Relaxed structures from a DFT study of the aqueous cleavage of the B-N bond of B(OH)2-NHBH2 (a cluster model of boron nitride) by water; 3 further explicit waters

They can include metastable forms and fragments. Learned potentials proposed many of the starting structures.

The reactants' complex (2 B, 13 H, 1 N and 6 O atoms, singlet), relaxed in B3LYP-D4 in a continuum of water:
22
pbc="F F F"
B -1.118 0.939 -3.657
N -1.01 1.07 -2.265
B -0.763 0.044 -1.261
O -0.602 -1.251 -1.653
O -0.71 0.478 0.043
O 1.229 2.309 0.86
O 0.04 -3.063 0.251
O -0.051 -1.119 2.161
O 1.992 0.532 2.818
H -1.332 1.919 -4.333
H -0.999 -0.145 -4.176
H -1.122 2.007 -1.881
H -0.401 -1.904 -0.934
H -0.542 -0.199 0.744
H 0.483 1.767 0.516
H 0.818 3.116 1.204
H -0.664 -3.71 0.41
H 0.032 -2.472 1.041
H -0.68 -1.149 2.898
H 0.724 -0.582 2.478
H 1.805 1.225 2.137
H 2.871 0.188 2.597

The products' complex (2 B, 13 H, 1 N and 6 O atoms, singlet), relaxed in B3LYP-D4 in a continuum of water:
22
pbc="F F F"
B 1.171 1.621 -1.799
N 1.947 1.065 -0.786
B -0.022 -1.955 -1.015
O -1.362 -1.844 -1.252
O 0.622 -1.586 0.137
O -0.684 -0.259 2.147
O 0.793 -2.481 -1.998
O -2.922 -0.844 0.722
O 0.334 2.203 1.615
H 1.517 2.657 -2.319
H 0.149 1.067 -2.129
H 1.73 0.161 -0.364
H -1.913 -1.463 -0.521
H 0.073 -1.174 0.846
H -0.524 -0.536 3.062
H -0.314 0.657 2.06
H 2.846 1.448 -0.501
H 0.301 -2.724 -2.796
H -2.203 -0.551 1.334
H -3.377 -0.031 0.454
H 0.95 2.575 2.266
H 0.888 1.992 0.838

An intermediate (2 B, 13 H, 1 N and 6 O atoms, singlet), relaxed in B3LYP-D4 in a continuum of water:
22
pbc="F F F"
B 0.177 -0.668 2.332
N 0.594 -0.518 1.018
B 0.016 -1.126 -0.244
O 1.064 -1.365 -1.213
O -0.841 -2.257 -0.048
O -3.027 0.4 0.655
O 2.674 0.754 -1.757
O 0.418 2.224 -1.386
O -0.934 0.003 -0.939
H 0.737 -0.078 3.231
H -0.761 -1.396 2.593
H 1.375 0.117 0.852
H 0.722 -1.774 -2.021
H -1.263 -2.241 0.823
H -2.735 0.192 1.557
H -3.331 1.321 0.701
H 2.157 -0.069 -1.557
H 3.347 0.807 -1.062
H 1.319 1.819 -1.491
H 0.477 2.779 -0.593
H -1.73 0.198 -0.362
H -0.455 0.877 -1.089
